Relaxed structures: amorphous Ga35Si29In22Sn14 oxide

A learned potential made each cell by melting and quenching, and DFT then relaxed it at 0 K.

A cell of the glass, with its volume free (Ga12In8O62Si11Sn5), relaxed in r2SCAN+rVV10:
98
Lattice="10.6344 0 0 0 10.6344 0 0 0 10.6344" pbc="T T T"
O 5.517 4.465 0.169
O 5.656 1.748 0.284
O 5.85 7.512 0.277
Sn 2.112 6.633 0.436
Sn 9.244 0.017 0.604
O 0.135 6.938 0.656
Ga 1.683 9.78 0.838
O 8.823 1.923 0.928
O 1.508 2.389 1.05
O 5.484 10.076 1.403
O 3.86 6.643 1.528
O 10.025 4.159 1.644
Ga 4.87 8.282 1.729
O 8.215 9.585 1.883
O 0.202 10.08 1.893
In 5.653 3.062 2.013
O 1.71 5.403 1.951
Si 8.94 3.069 2.096
O 3.645 3.623 2.174
O 3.007 9.29 2.24
O 7.521 3.954 2.326
Si 2.394 2.562 2.419
O 3.245 1.188 2.546
O 8.873 6.845 2.485
Sn 10.485 5.712 2.711
Ga 3.405 5.355 2.89
O 6.452 1.607 3.228
O 5.981 8.053 3.201
In 9.585 8.796 3.243
In 6.669 10.187 3.211
Si 3.175 10.454 3.4
In 7.153 6.297 3.508
O 9.338 2.447 3.56
O 5.179 5.238 3.613
O 1.579 2.938 3.708
O 0.68 7.5 3.65
O 4.644 10.28 4.151
O 2.385 5.566 4.452
O 2.043 10.57 4.548
In 7.649 2.577 4.624
O 8.28 9.937 4.582
O 10.195 5.172 4.727
Si 1.842 7.087 4.766
O 3.105 8.039 4.771
O 8.324 7.293 5.005
O 4.811 3.069 5.084
Si 5.396 4.571 5.128
O 7.027 4.554 5.157
In 0.992 3.815 5.409
Ga 4.396 9.056 5.518
Ga 9.734 6.602 6.037
Ga 7.989 8.82 6.029
O 6.915 1.368 6.136
Ga 1.899 0.553 6.244
O 4.698 5.585 6.189
O 1.058 6.95 6.2
O 5.74 7.972 6.156
O 0.486 1.838 6.363
Sn 4.953 1.699 6.587
O 2.965 2.016 6.83
O 9.692 8.514 6.782
O 4.094 10.394 6.786
Si 4.989 6.88 7.099
O 1.847 4.648 7.245
O 8.692 5.847 7.336
O 3.528 7.566 7.541
O 9.822 3.549 7.555
O 7.25 9.488 7.572
O 1.494 9.941 7.584
O 4.863 3.598 7.745
Ga 7.514 0.644 7.828
Si 10.395 2.062 7.824
Ga 2.005 6.439 7.802
Ga 3.028 3.513 7.995
O 9.283 0.931 8.076
Si 8.845 4.612 8.335
Ga 10.537 9.143 8.268
O 5.904 1.352 8.428
O 5.794 6.588 8.481
In 3.24 9.61 8.704
O 7.594 3.726 8.786
O 0.58 7.228 8.788
O 0.794 2.114 9.08
In 6.892 8.373 9.32
Sn 5.84 3.122 9.403
O 3.087 5.816 9.521
O 5.092 9.796 9.546
O 9.621 5.216 9.649
O 8.842 7.853 9.628
O 3.203 2.859 9.686
Si 9.985 6.775 9.856
O 10.576 9.952 9.936
O 7.436 10.508 10.103
Si 1.973 1.946 10.201
Ga 4.938 6.088 10.187
O 2.491 0.403 10.297
O 2.468 8.464 10.392
Si 5.86 0.134 10.619

A cell of the glass, with its volume free (Ga14In8O63Si10Sn5), relaxed in r2SCAN+rVV10:
100
Lattice="10.8137 0 0 0 10.8137 0 0 0 10.8137" pbc="T T T"
Ga 9.233 2.049 0.038
O 6.977 5.261 0.017
Si 3.94 7.758 0.009
O 3.17 4.285 0.093
O 0.269 2.102 0.34
O 10.789 9.569 0.437
O 5.368 0.992 0.516
O 2.507 8.402 0.592
O 2.441 0.339 0.814
Sn 1.37 4.327 0.919
Si 9.47 8.85 0.955
O 4.482 6.601 1.06
O 10.188 4.438 1.299
Si 1.28 1.331 1.37
O 8.024 1.518 1.403
O 9.782 7.333 1.405
O 5.579 3.442 1.557
O 7.017 7.269 1.606
Sn 6.386 5.359 1.937
O 2.066 2.688 1.981
O 1.681 5.927 2.117
O 8.86 9.693 2.238
In 1.875 9.42 2.337
Sn 6.135 1.545 2.437
O 0.544 0.419 2.468
O 7.919 4.356 2.717
Ga 3.517 6.275 2.683
Ga 0.122 6.819 2.719
Ga 7.327 8.714 2.709
O 6.045 10.11 2.701
Si 9.511 4.213 2.765
In 9.305 0.821 3.022
O 3.352 8.002 3.211
O 10.094 2.808 3.338
O 5.34 6.004 3.533
Ga 3.089 2.841 3.597
O 0.534 8.387 3.572
O 3.243 10.483 3.574
O 4.671 1.954 3.679
O 10.087 5.468 3.71
Ga 4.612 9.262 3.679
O 3.271 4.679 3.882
O 7.474 1.755 3.996
O 7.84 8.249 4.372
O 1.926 1.874 4.603
O 9.896 0.333 4.932
O 6.449 4.023 5.113
Ga 2.754 0.337 5.173
O 5.335 8.735 5.233
Si 7.453 2.811 5.266
Sn 4.772 4.979 5.256
In 0.001 2.159 5.418
In 10.598 9.24 5.357
Si 6.891 8.647 5.621
O 8.945 3.325 5.699
O 0.973 4.119 5.711
In 10.008 5.307 5.799
O 10.045 7.431 6.119
O 7.373 10.119 6.119
O 3.721 3.419 6.249
O 1.434 10.266 6.179
O 6.787 1.889 6.514
O 3.718 0.585 6.711
Si 2.114 3.653 6.806
O 4.929 6.175 6.803
O 7.181 7.572 6.786
Si 7.414 0.494 7.166
O 1.463 2.213 7.291
O 8.966 0.867 7.496
In 4.839 2.013 7.601
Si 6.274 6.55 7.678
Ga 2.032 0.421 7.755
O 7.176 5.192 7.79
O 10.148 5.409 7.783
O 2.424 4.762 7.884
Ga 9.858 7.383 8.004
O 9.382 9.207 8.239
O 6.405 0.308 8.434
O 0.863 7.545 8.506
Si 9.679 10.727 8.633
O 0.439 0.155 8.813
Ga 2.01 6.138 8.914
O 2.87 10.03 8.928
O 6.129 7.267 9.131
O 5.757 3.149 9.156
Ga 7.191 4.246 9.309
O 3.653 1.648 9.421
O 3.45 7.084 9.453
Ga 9.892 5.055 9.561
O 9.024 6.693 9.621
O 8.864 3.484 9.724
In 1.269 9.072 9.761
O 8.85 0.458 9.966
O 0.81 5.255 10.096
In 6.798 10.443 10.372
Ga 3.771 10.775 10.356
Ga 7.408 7.103 10.466
Sn 4.531 2.925 10.711
O 4.865 9.199 10.72
O 8.103 8.883 10.787

A cell of the glass, with its volume free (Ga12In8O62Si11Sn5), relaxed in r2SCAN+rVV10:
98
Lattice="10.8026 0 0 0 10.8026 0 0 0 10.8026" pbc="T T T"
O 8.937 7.856 0.327
O 2.246 7.794 0.36
Si 9.285 3.633 0.61
O 2.641 10.625 0.63
O 1.424 5.246 0.695
O 5.517 1.318 0.816
O 8.245 2.418 1.008
Si 5.094 7.064 0.958
O 2.964 2.829 1.107
O 4.1 5.814 1.084
O 6.622 6.477 1.215
O 8.605 10.562 1.398
Ga 2.794 4.637 1.718
O 0.329 0.892 1.81
O 4.798 8.298 1.944
Ga 4.445 2.057 2.027
O 9.488 4.304 2.108
Ga 9.239 8.17 2.076
Si 9.792 0.179 2.407
Sn 2.017 0.083 2.545
O 10.539 6.825 2.642
O 2.253 8.996 3.029
O 10.269 9.51 2.999
O 5.643 2.888 3.148
Si 10.391 5.256 3.109
Ga 6.983 6.582 3.129
O 3.707 0.901 3.228
In 7.83 2.805 3.197
O 1.018 4.54 3.313
O 6.997 4.752 3.333
O 7.959 8.025 3.311
O 3.638 4.317 3.391
O 9.236 1.136 3.638
Sn 3.863 7.798 3.555
O 5.223 6.249 3.724
Si 5.321 4.515 3.752
In 0.725 8.135 4.126
O 2.375 6.676 4.274
O 1.443 0.691 4.42
O 9.442 5.32 4.445
Ga 2.175 4.822 4.747
O 4.808 8.969 4.79
Ga 10.626 1.269 5.043
In 3.358 1.483 5.227
O 7.622 2.863 5.378
O 10.465 2.992 5.399
O 5.346 4.266 5.367
O 2.571 3.292 5.783
Si 9.234 6.238 5.794
O 7.764 6.888 5.797
O 10.461 7.32 5.767
O 1.81 8.916 5.891
O 5.28 1.74 6.126
Si 6.155 3.099 6.112
Ga 3.839 8.949 6.278
Ga 9.075 3.394 6.451
O 1.463 5.443 6.539
O 10.629 0.263 6.646
O 3.38 10.779 6.769
Ga 1.337 7.273 6.892
In 7.336 8.56 6.859
O 7.353 10.545 6.866
O 3.311 7.306 7.025
O 9.361 5.167 7.055
Ga 2.493 4.183 7.464
Sn 1.557 10.22 7.541
O 6.655 3.582 7.589
In 5.582 0.284 7.734
O 5.297 8.838 7.656
O 4.204 4.195 7.897
O 0.42 8.592 7.988
O 9.388 2.714 8.142
Ga 10.024 1.021 8.263
Si 5.59 4.308 8.623
O 8.359 7.764 8.576
O 1.459 3.609 8.824
O 5.949 5.893 8.819
Sn 4.264 7.389 8.759
O 1.035 0.845 8.875
In 10.398 4.538 8.933
O 4.374 1.346 9.109
O 2.772 9.271 9.098
O 2.821 6.11 9.299
O 9.204 10.626 9.407
O 6.88 1.124 9.509
Sn 9.933 8.585 9.539
O 0.244 6.531 9.605
O 5.688 3.499 10.037
Si 5.534 1.859 10.112
In 7.542 6.562 10.125
In 1.728 2.155 10.341
O 8.743 4.764 10.345
O 5.309 7.846 10.339
Si 1.691 6.421 10.428
Si 2.065 9.33 10.596
Ga 8.178 0.728 10.722
O 10.569 2.992 10.698
O 0.459 9.486 10.683

A cell of the glass, with its volume free (Ga14In8O65Si11Sn5), relaxed in r2SCAN+rVV10:
103
Lattice="11.3564 0 0 0 11.3564 0 0 0 11.3564" pbc="T T T"
In 6.522 4.297 0.002
Si 1.233 10.687 0.232
O 1.76 3.12 0.368
O 8.987 6.731 0.546
O 8.571 10.345 0.67
O 5.426 2.817 0.923
In 7.106 7.662 0.887
O 10.702 5.075 1.099
Ga 4.287 10.001 1.125
O 11.278 11.025 1.112
O 5.193 0.237 1.18
O 2.45 10.652 1.333
Ga 0.301 3.497 1.366
O 5.894 9.122 1.567
O 6.552 5.849 1.675
Sn 10.064 9.773 2.048
O 7.372 1.317 2.164
O 11.157 8.049 2.213
Si 6.121 2.379 2.383
Ga 9.652 6.88 2.363
O 8.495 8.42 2.405
In 7.087 10.624 2.416
O 7.138 3.652 2.596
O 10.849 2.634 2.928
O 1.523 4.302 2.915
O 3.877 5.961 3.043
O 3.799 9.59 3.046
Si 7.047 5.17 3.082
Ga 2.157 10.465 3.167
O 9.109 10.938 3.321
O 8.649 5.534 3.395
O 5.013 2.231 3.508
In 9.135 1.631 3.561
Si 2.445 5.489 3.585
O 1.538 6.832 3.661
O 0.66 9.63 3.812
O 2.321 0.676 4.031
Si 0.411 7.95 3.978
O 10.26 7.2 4.244
O 5.911 10.869 4.229
Ga 0.539 3.445 4.255
Si 4.871 9.604 4.297
Ga 4.884 6.655 4.439
O 5.729 8.26 4.363
O 6.304 5.486 4.453
O 7.606 2.164 4.79
O 2.731 4.774 5.07
In 5.609 1.428 5.264
Sn 9.457 5.66 5.301
O 11.019 4.541 5.367
Si 2.302 1.135 5.544
O 1.354 2.496 5.641
O 3.866 9.819 5.554
O 0.726 8.096 5.673
O 9.922 1.918 5.934
O 3.849 6.895 5.988
O 3.708 1.273 6.351
Ga 8.213 2.577 6.48
Si 3.089 5.527 6.471
O 1.362 0.285 6.624
O 8.421 4.525 6.711
In 0.421 9.833 6.734
O 9.786 10.258 6.878
O 6.447 2.085 7.078
O 10.089 6.483 7.078
Ga 0.521 6.982 7.166
Ga 4.429 9.393 7.181
Sn 0.021 2.091 7.28
O 1.735 5.698 7.326
O 4.161 4.847 7.54
O 5.746 10.497 7.964
Ga 9.661 5.033 8.169
O 2.951 9.996 8.216
Si 9.53 11.107 8.21
O 8.361 0.921 8.281
O 5.053 8.047 8.34
O 0.79 8.42 8.288
O 10.096 3.261 8.406
In 2.945 0.744 8.495
Ga 6.386 0.936 8.54
O 10.871 0.599 8.571
O 1.56 2.364 8.594
Sn 4.524 6.188 8.934
O 4.681 1.227 9.464
O 9.211 10.134 9.477
Sn 2.347 8.634 9.608
Ga 5.63 9.451 9.587
O 10.232 5.754 9.739
O 2.891 6.778 9.823
In 9.016 2.326 10.048
O 6.929 2.315 10.139
O 5.939 5.838 10.193
O 6.754 11.067 10.237
O 1.687 0.385 10.426
Ga 1.004 2.158 10.405
O 7.205 8.641 10.352
Si 8.029 10.069 10.546
O 4.102 9.379 10.677
O 8.556 4.253 11.004
O 1.096 9.207 10.968
Ga 5.562 1.287 11.11
O 10.678 2.321 11.19
Si 9.691 5.423 11.22

A cell of the glass, with its volume free (Ga12In8O62Si10Sn6), relaxed in r2SCAN+rVV10:
98
Lattice="10.5968 0 0 0 10.5968 0 0 0 10.5968" pbc="T T T"
Si 8.991 8.257 0.069
O 2.592 6.821 0.214
O 9.779 9.935 0.354
O 5.815 8.715 0.688
In 1.225 10.043 0.857
O 4.277 3.829 1.046
Ga 6.129 10.476 1.043
Sn 0.163 2.8 1.111
O 9.38 4.367 1.235
O 4.831 1.134 1.293
O 1.438 1.345 1.485
O 8.351 8.554 1.593
O 3.068 9.432 1.573
In 2.562 5.629 1.881
Si 4.75 2.6 2.014
O 9.321 1.681 2.27
O 1.287 4.003 2.379
In 6.551 7.804 2.393
O 7.122 0.301 2.503
O 7.03 5.752 2.484
Sn 9.033 10.221 2.64
Ga 3.642 0.172 2.725
Ga 8.738 5.144 2.738
O 0.143 9.151 2.726
O 6.121 3.139 2.783
O 4.682 6.974 2.936
O 3.617 2.059 3.069
O 9.761 6.588 3.334
O 1.838 7.201 3.275
O 3.747 4.755 3.442
Ga 5.522 5.238 3.46
O 5.017 9.646 3.502
Sn 7.658 2.014 3.602
Si 0.315 7.749 3.579
In 2.342 3.413 4.127
O 8.672 3.787 4.093
Sn 3.619 8.197 4.145
O 7.517 8.443 4.14
O 2.558 9.963 4.166
O 8.513 0.419 4.55
O 5.955 1.393 4.985
O 6.492 5.671 5.083
O 0.098 8.137 5.144
O 1.037 4.581 5.204
In 6.474 9.923 5.215
In 8.264 7.044 5.403
O 3.143 1.93 5.497
Ga 9.901 4.081 5.521
O 5.002 3.709 5.6
Ga 2.35 0.249 5.743
O 5.032 8.289 5.803
Si 4.757 2.134 5.851
O 2.83 7.306 5.868
O 0.602 0.516 6.147
O 9.483 5.716 6.283
Si 5.758 4.938 6.353
In 0.935 6.47 6.369
O 8.591 8.791 6.637
O 9.534 2.814 6.772
Ga 10.361 9.484 6.799
Si 4.148 7.425 6.922
O 4.637 5.867 6.984
O 3.062 9.959 7.134
O 4.791 1.665 7.347
O 6.789 4.429 7.461
O 6.506 9.925 7.53
O 0.553 8.089 7.704
O 1.291 3.482 7.778
O 6.978 7.203 7.818
Sn 0.387 1.743 7.919
Si 7.538 8.721 7.903
Ga 8.227 3.365 7.994
O 9.976 0.05 8.252
O 7.788 1.65 8.26
O 1.642 5.923 8.313
O 3.883 7.829 8.434
Si 2.94 10.422 8.672
Sn 5.95 1.041 8.769
O 2.062 1.148 8.862
Si 1.831 4.433 8.942
O 8.692 4.786 9.047
Ga 7.138 5.898 9.149
O 3.363 4.14 9.292
Ga 1.424 7.529 9.277
O 8.293 8.935 9.314
O 4.388 10.463 9.45
O 2.101 9.291 9.639
Ga 8.893 0.585 9.662
O 5.688 2.81 9.709
O 10.021 2.112 9.881
O 5.583 5.471 10.002
Si 4.782 4.067 10.055
O 7.155 0.48 10.307
O 0.852 4.459 10.287
Ga 9.754 5.503 10.385
O 8.184 6.737 10.543
O 10.473 7.383 10.466
In 4.011 8.308 10.483

A cell of the glass, with its volume free (Ga13In9O65Si11Sn5), relaxed in r2SCAN+rVV10:
103
Lattice="10.8319 0 0 0 10.8319 0 0 0 10.8319" pbc="T T T"
O 7.657 4.544 0.005
O 10.241 5.602 0.098
Sn 4.95 7.601 0.1
O 5.662 9.405 0.261
In 5.761 4.337 0.831
O 2.027 5.774 0.831
O 6.858 0.725 0.874
O 0.754 2.227 0.916
O 9.993 0.071 0.999
O 4.168 1.375 1.005
O 6.362 6.594 1.223
O 0.294 8.456 1.151
Ga 0.429 6.596 1.33
O 9.01 2.532 1.472
In 9.05 4.534 1.497
Si 10.228 1.514 1.612
Si 5.611 1.162 1.829
In 2.581 2.828 1.772
O 4.065 7.52 2.003
O 4.152 4.342 2.235
O 5.965 2.604 2.523
Ga 2.854 5.82 2.505
O 8.365 7.838 2.458
O 2.103 9.985 2.493
O 10.202 5.823 2.642
Si 7.153 6.832 2.599
Si 0.985 8.827 2.656
O 5.286 0.02 2.934
O 7.502 5.24 2.936
O 1.527 7.296 2.977
O 10.68 1.503 3.199
O 1.77 4.358 3.169
O 3.253 1.929 3.557
Si 4.515 7.584 3.562
Sn 3.475 10.757 3.643
Ga 8.914 9.034 3.709
O 10.701 9.273 3.715
Ga 4.683 3.282 3.843
O 6.143 7.417 3.798
O 7.803 10.48 3.806
Ga 0.348 5.116 4.018
O 3.841 6.207 4.118
O 9.715 3.848 4.216
O 4.036 8.877 4.393
Si 10.064 2.251 4.488
Ga 7.906 4.463 4.582
O 8.51 1.904 4.827
O 6.273 3.664 4.987
Si 7.805 0.472 5.161
O 8.469 8.492 5.449
O 3.682 3.569 5.511
O 2.978 0.06 5.596
O 0.217 2.025 5.746
O 8.2 5.863 5.698
O 0.575 5.543 5.762
O 6.422 0.802 5.966
In 3.309 5.619 6.068
In 6.712 7.66 6.163
O 8.966 10.705 6.237
O 2.506 7.548 6.261
Ga 3.466 9.153 6.295
In 2.544 1.993 6.357
Ga 9.822 6.141 6.5
O 5.238 6.435 6.672
Sn 6.229 2.788 6.793
O 10.41 8.001 6.788
Si 9.2 9.174 6.95
O 5.174 9.28 6.965
In 9.999 1.282 7.537
O 8.077 2.342 7.511
Ga 1.26 7.941 7.535
O 4.636 1.804 7.603
O 7.895 8.55 7.742
Ga 5.42 0.049 7.788
O 2.264 9.473 7.876
O 1.348 1.677 8.04
O 3.581 4.975 8
O 6.505 4.301 8.053
O 9.417 5.644 8.219
O 10.013 10.034 8.281
Ga 5.349 5.672 8.418
O 1.113 6.81 8.967
O 6.653 0.239 9.13
O 0.68 4.472 9.157
O 3.865 0.092 9.279
O 6.276 7.151 9.335
Si 10.525 5.975 9.356
Ga 7.954 7.837 9.442
O 9.787 2.062 9.498
In 7.775 3.043 9.454
Si 2.722 9.751 9.451
Sn 0.862 2.591 9.731
In 2.569 5.294 9.728
O 9.769 7.642 9.709
Ga 4.236 1.812 9.957
O 3.324 8.34 9.997
O 5.734 2.815 10.183
O 1.372 10.283 10.172
O 2.787 3.032 10.307
O 4.559 5.654 10.351
Sn 10.315 9.576 10.375
O 8.183 9.431 10.5
Si 6.832 10.375 10.593
